Relaxed structures from a DFT study of the aqueous cleavage of the Si-N bond of Si(NHSiH3)2F-NHSiH3 (a cluster model of silicon nitride) by F⁻; 3 further explicit waters

They can include metastable forms and fragments. Learned potentials proposed many of the starting structures.

The reactants' complex (2 F, 18 H, 3 N, 3 O and 4 Si atoms, charge -1, singlet), relaxed in B3LYP-D4 in a continuum of water:
30
pbc="F F F"
F -0.631 -2.926 -0.32
Si 0.115 -1.5 -0.032
N -0.006 -1.133 1.624
Si 1.282 -1.101 2.775
N -0.622 -0.303 -0.988
Si -0.924 -0.309 -2.689
N 1.744 -1.766 -0.479
Si 2.825 -0.603 -1.169
F -1.745 1.857 0.492
O 0.666 2.534 1.248
O -2.638 0.195 2.277
O -2.707 2.843 -1.72
H -0.917 -0.791 1.958
H 0.706 -0.7 4.082
H 1.928 -2.432 2.926
H 2.356 -0.139 2.414
H -1.02 0.493 -0.46
H -2.373 -0.409 -3.01
H -0.409 0.925 -3.336
H -0.232 -1.486 -3.269
H 2.12 -2.707 -0.351
H 4.214 -1.097 -1.001
H 2.578 -0.374 -2.618
H 2.673 0.705 -0.484
H -0.246 2.269 0.953
H 1.251 1.866 0.861
H -3.376 -0.291 1.881
H -2.352 0.846 1.578
H -1.936 3.054 -2.266
H -2.327 2.48 -0.875

The products' complex (2 F, 18 H, 3 N, 3 O and 4 Si atoms, charge -1, singlet), relaxed in B3LYP-D4 in a continuum of water:
30
pbc="F F F"
F 0.875 -2.28 0.56
Si -0.551 -1.818 -0.374
N 0.395 -0.724 -1.336
Si -0.161 0.25 -2.639
N -1.355 -1.29 1.082
Si -2.976 -0.719 1.208
N 0.211 1.455 1.579
Si 0.313 2.794 0.48
F -1.965 -1.387 -1.294
O 3.692 0.6 -0.814
O 2.463 -0.245 1.509
O -0.747 -3.416 -0.88
H 1.38 -0.632 -1.101
H 1.014 0.998 -3.168
H -1.185 1.256 -2.251
H -0.728 -0.53 -3.772
H -0.887 -1.509 1.96
H -3.198 0.549 0.466
H -4.013 -1.686 0.755
H -3.233 -0.443 2.648
H -0.353 0.647 1.287
H -1 3.298 -0.009
H 1.113 2.395 -0.702
H 1.001 3.898 1.194
H 3.254 0.306 0.023
H 3.031 1.165 -1.242
H 1.739 0.429 1.604
H -0.043 1.691 2.54
H -0.065 -4.005 -0.528
H 1.978 -1.044 1.215

An intermediate (2 F, 18 H, 3 N, 3 O and 4 Si atoms, charge -1, singlet), relaxed in B3LYP-D4 in a continuum of water:
30
pbc="F F F"
F 0.473 0.965 1.455
Si -0.727 0.006 0.579
N -1.788 0.134 1.954
Si -1.422 0.813 3.489
N 0.436 -1.282 0.451
Si 2.081 -1.241 0.942
N -0.746 1.257 -0.668
Si -0.332 2.915 -0.378
F -1.924 -0.921 -0.305
O 1.402 0.53 -2.417
O 1.258 -2.152 -2.933
O -1.423 -2.696 -2.347
H -2.696 -0.319 1.867
H -0.252 0.187 4.164
H -1.172 2.279 3.466
H -2.605 0.586 4.366
H 0.143 -2.116 -0.053
H 2.274 -1.09 2.409
H 2.884 -0.17 0.289
H 2.694 -2.542 0.552
H -1.485 1.135 -1.361
H -0.938 3.492 0.851
H -0.839 3.703 -1.535
H 1.135 3.124 -0.302
H 2.21 0.683 -1.902
H 1.335 -1.178 -2.768
H 1.463 -2.264 -3.873
H -1.621 -2.062 -1.629
H 0.663 0.746 -1.79
H -0.482 -2.521 -2.573

An intermediate (2 F, 18 H, 3 N, 3 O and 4 Si atoms, charge -1, singlet), relaxed in B3LYP-D4 in a continuum of water:
30
pbc="F F F"
F -2.126 1.372 -0.858
Si -0.795 0.277 -0.912
N -1.799 -0.974 -0.249
Si -3.511 -0.863 0.008
N 0.172 1.369 0
Si -0.354 2.853 0.705
N 0.717 -0.98 -1.107
Si 2.034 -0.537 -2.241
F -0.767 0.417 -2.563
O 3.108 0.722 0.92
O 1.766 -1.436 1.35
O -0.506 -1.052 2.601
H -1.429 -1.922 -0.198
H -3.957 -2.205 0.467
H -3.868 0.122 1.059
H -4.282 -0.526 -1.217
H 1.132 1.115 0.244
H -0.752 3.88 -0.293
H 0.801 3.396 1.471
H -1.487 2.694 1.653
H 0.391 -1.241 2.171
H 3.272 -1.219 -1.799
H 2.225 0.925 -2.228
H 1.655 -1.011 -3.588
H 2.642 -0.157 1.152
H 3.101 1.237 1.74
H 1.128 -1.203 -0.136
H 2.241 -2.273 1.45
H -1.082 -0.907 1.83
H 0.331 -1.874 -1.432

An intermediate (2 F, 18 H, 3 N, 3 O and 4 Si atoms, charge -1, singlet), relaxed in B3LYP-D4 in a continuum of water:
30
pbc="F F F"
F 0.447 -2.257 -1.217
Si 0.362 -0.821 -0.244
N 1.807 -1.309 0.583
Si 2.725 -2.737 0.271
N 0.37 0.182 -1.656
Si 0.54 -0.345 -3.287
N 0.207 0.79 0.927
Si -0.497 0.572 2.562
F -1.23 2.561 -0.541
O -1.871 3.986 1.526
O -3.066 0.662 -0.579
O -1.146 -1.264 0.385
H 2.198 -0.706 1.303
H 3.279 -2.808 -1.106
H 3.876 -2.72 1.215
H 1.97 -3.995 0.512
H 0.086 1.156 -1.543
H 1.812 -1.074 -3.526
H 0.543 0.871 -4.145
H -0.563 -1.22 -3.773
H -0.365 1.504 0.406
H -0.043 -0.713 3.128
H -1.966 0.64 2.455
H -0.002 1.681 3.412
H -2.573 3.487 1.967
H -2.518 -0.073 -0.239
H -1.643 3.443 0.718
H 1.136 1.222 0.994
H -1.447 -2.138 0.097
H -2.427 1.421 -0.606

An intermediate (2 F, 18 H, 3 N, 3 O and 4 Si atoms, charge -1, singlet), relaxed in B3LYP-D4 in a continuum of water:
30
pbc="F F F"
F -0.947 1.365 -0.315
Si -0.572 -0.177 0.458
N -0.56 -0.935 -1.106
Si -0.739 -0.157 -2.628
N -2.035 -0.025 1.394
Si -3.229 1.206 1.248
N 0.918 0.553 1.064
Si 1.11 2.251 1.366
F 1.476 -3.293 0.522
O 2.768 -2.408 -1.716
O 2.777 0.334 -1.129
O -0.184 -1.797 1.244
H -0.389 -1.937 -1.145
H 0.293 0.883 -2.898
H -0.592 -1.203 -3.677
H -2.064 0.487 -2.832
H -2.282 -0.803 2.002
H -4.329 0.859 2.192
H -3.836 1.308 -0.108
H -2.75 2.564 1.612
H 1.455 -0.036 1.701
H 2.318 2.409 2.221
H 1.336 3.026 0.121
H -0.032 2.871 2.086
H 2.3 -2.76 -0.929
H 2.786 -1.437 -1.561
H 2.107 0.381 -0.4
H 2.368 0.819 -1.862
H -0.168 -1.782 2.213
H 0.698 -2.57 0.862

An intermediate (2 F, 18 H, 3 N, 3 O and 4 Si atoms, charge -1, singlet), relaxed in B3LYP-D4 in a continuum of water:
30
pbc="F F F"
F -0.694 -0.349 2.214
Si -0.461 -0.255 0.494
N -0.249 -0.079 -1.485
Si 0.969 -1.013 -2.412
N 1.155 0.341 0.759
Si 2.001 0.263 2.271
N -0.82 -1.944 0.349
Si -1.175 -3.028 1.647
F 0.201 2.475 -2.301
O -1.722 0.853 0.338
O -2.366 2.63 -1.759
O 0.911 3.298 0.066
H -0.086 0.937 -1.723
H 2.298 -0.668 -1.867
H 0.683 -2.454 -2.248
H 0.872 -0.626 -3.836
H 1.772 0.452 -0.042
H 1.46 1.208 3.279
H 3.407 0.657 1.987
H 2.027 -1.092 2.88
H -1.421 2.664 -2.059
H -0.071 -3.149 2.633
H -1.387 -4.368 1.037
H -2.409 -2.681 2.401
H -2.305 2.015 -0.999
H -1.181 -0.27 -1.875
H 0.951 2.43 0.508
H -0.876 -2.369 -0.573
H 0.658 3.048 -0.866
H -2.142 1.074 1.182

An intermediate (2 F, 18 H, 3 N, 3 O and 4 Si atoms, charge -1, singlet), relaxed in B3LYP-D4 in a continuum of water:
30
pbc="F F F"
F 1.774 0.262 1.745
Si 0.813 0.568 0.334
N -0.182 1.897 1.119
Si -1.25 1.58 2.433
N 2.134 -0.765 -0.548
Si 1.951 -2.489 -0.131
N -0.302 -0.788 0.781
Si -1.688 -1.249 -0.107
F 1.999 1.744 -0.148
O 0.509 -0.821 -3.44
O -1.707 2.977 -0.92
O 0.056 0.637 -1.269
H -1.219 2.616 -0.118
H -2.548 1.014 1.986
H -0.729 0.676 3.498
H -1.555 2.88 3.101
H 3.068 -0.428 -0.295
H 1.89 -2.667 1.331
H 3.169 -3.188 -0.626
H 0.787 -3.059 -0.831
H -0.193 -1.211 1.699
H -2.449 -2.233 0.724
H -1.415 -1.937 -1.4
H -2.642 -0.149 -0.422
H 0.377 2.737 1.281
H 0.05 -1.656 -3.269
H -0.498 1.423 -1.4
H -2.567 2.53 -0.905
H 0.298 -0.26 -2.641
H 2.07 -0.64 -1.564

An intermediate (2 F, 18 H, 3 N, 3 O and 4 Si atoms, charge -1, singlet), relaxed in B3LYP-D4 in a continuum of water:
30
pbc="F F F"
F 0.608 0.404 -0.79
Si -0.764 -0.052 0.178
N -0.2 -1.756 0.125
Si 1.195 -2.38 -0.632
N 0.053 0.387 1.753
Si 0.54 -0.837 2.862
N -1.671 -0.257 -1.751
Si -0.879 0.551 -3.124
F -1.349 1.596 0.01
O 0.474 3.643 0.111
O 2.355 1.846 1.242
O -2.32 -0.54 0.812
H -0.849 -2.447 0.496
H 1.19 -2.304 -2.123
H 1.306 -3.829 -0.292
H 2.462 -1.732 -0.197
H 1.55 1.257 1.381
H 0.832 -0.168 4.167
H -0.461 -1.898 3.164
H 1.794 -1.519 2.45
H -2.637 0.062 -1.634
H 0.348 -0.181 -3.487
H -0.614 1.964 -2.796
H -1.803 0.515 -4.29
H 1.228 3.14 0.488
H -0.217 2.955 0.019
H 2.819 1.445 0.492
H -1.734 -1.269 -1.898
H -2.865 0.224 1.041
H -0.39 1.179 2.222

A reactant or product on its own (2 F, 8 H, 2 N and 3 Si atoms, singlet), relaxed in B3LYP-D4 in a continuum of water:
15
pbc="F F F"
F 1.047 -1.564 2.11
Si 0.684 -1.222 0.575
F 1.247 -2.531 -0.185
N -0.971 -1.162 0.26
Si -2.126 0.134 0.426
N 1.51 0.198 0.194
Si 1.306 1.33 -1.116
H -1.381 -2.06 -0.014
H -3.137 -0.185 1.464
H -2.832 0.37 -0.856
H -1.376 1.348 0.819
H 2.313 0.393 0.799
H 1.155 2.708 -0.588
H 0.088 0.936 -1.858
H 2.475 1.307 -2.031
